Relaxed crystal structures

NaNb3O8 (Pmmn), relaxed in r2SCAN:
{"group": "Pmmn", "origin": 2, "cell": {"a": 3.78, "b": 8.804, "c": 10.25}, "sites": [["Na", "2a", 0.25, 0.25, 0.0694], ["Nb", "2b", 0.25, 0.75, 0.4814], ["Nb", "4e", 0.25, 0.0565, 0.7501], ["O", "2a", 0.25, 0.25, 0.577], ["O", "2a", 0.25, 0.25, 0.8442], ["O", "4e", 0.25, 0.5779, 0.8758], ["O", "4e", 0.25, 0.5894, 0.3038], ["O", "4e", 0.25, 0.5924, 0.5943]]}

NaNb3O8 (C2/c), relaxed in r2SCAN:
{"group": "C2/c", "cell": {"a": 9.673, "b": 11.792, "c": 5.149, "beta": 91.65}, "sites": [["Na", "4e", 0, 0.6503, 0.25], ["Nb", "4e", 0, 0.1639, 0.25], ["Nb", "8f", 0.2466, 0.4095, 0.2419], ["O", "8f", 0.1269, 0.0671, 0.0832], ["O", "8f", 0.1575, 0.4596, 0.5397], ["O", "8f", 0.1234, 0.3009, 0.1278], ["O", "8f", 0.1134, 0.1759, 0.5753]]}

NaNb3O8 (Pm-3m), relaxed in r2SCAN:
{"group": "Pm-3m", "cell": {"a": 4.936}, "sites": [["Na", "1a", 0, 0, 0], ["Nb", "3c", 0, 0.5, 0.5], ["O", "8g", 0.2595, 0.2595, 0.2595]]}

KNb3O8 (Pm-3m), relaxed in r2SCAN:
{"group": "Pm-3m", "cell": {"a": 5.038}, "sites": [["K", "1a", 0, 0, 0], ["Nb", "3c", 0, 0.5, 0.5], ["O", "8g", 0.2667, 0.2667, 0.2667]]}

NaNb3O8 (Pccm), relaxed in r2SCAN:
{"group": "Pccm", "cell": {"a": 7.249, "b": 4.977, "c": 7.216}, "sites": [["Na", "2f", 0.5, 0, 0.25], ["Nb", "2e", 0, 0, 0.25], ["Nb", "4q", 0.266, 0.4868, 0], ["O", "4q", 0.0746, 0.2082, 0], ["O", "4q", 0.4665, 0.2687, 0], ["O", "8r", 0.215, 0.2606, 0.3024]]}

NaNb3O8 (C2/c), relaxed in PBEsol:
{"group": "C2/c", "cell": {"a": 9.652, "b": 11.777, "c": 5.143, "beta": 91.55}, "sites": [["Na", "4e", 0, 0.651, 0.25], ["Nb", "4e", 0, 0.1645, 0.25], ["Nb", "8f", 0.2472, 0.4105, 0.2417], ["O", "8f", 0.1278, 0.0671, 0.0835], ["O", "8f", 0.1575, 0.4596, 0.5415], ["O", "8f", 0.1236, 0.3007, 0.1316], ["O", "8f", 0.1124, 0.1743, 0.5756]]}
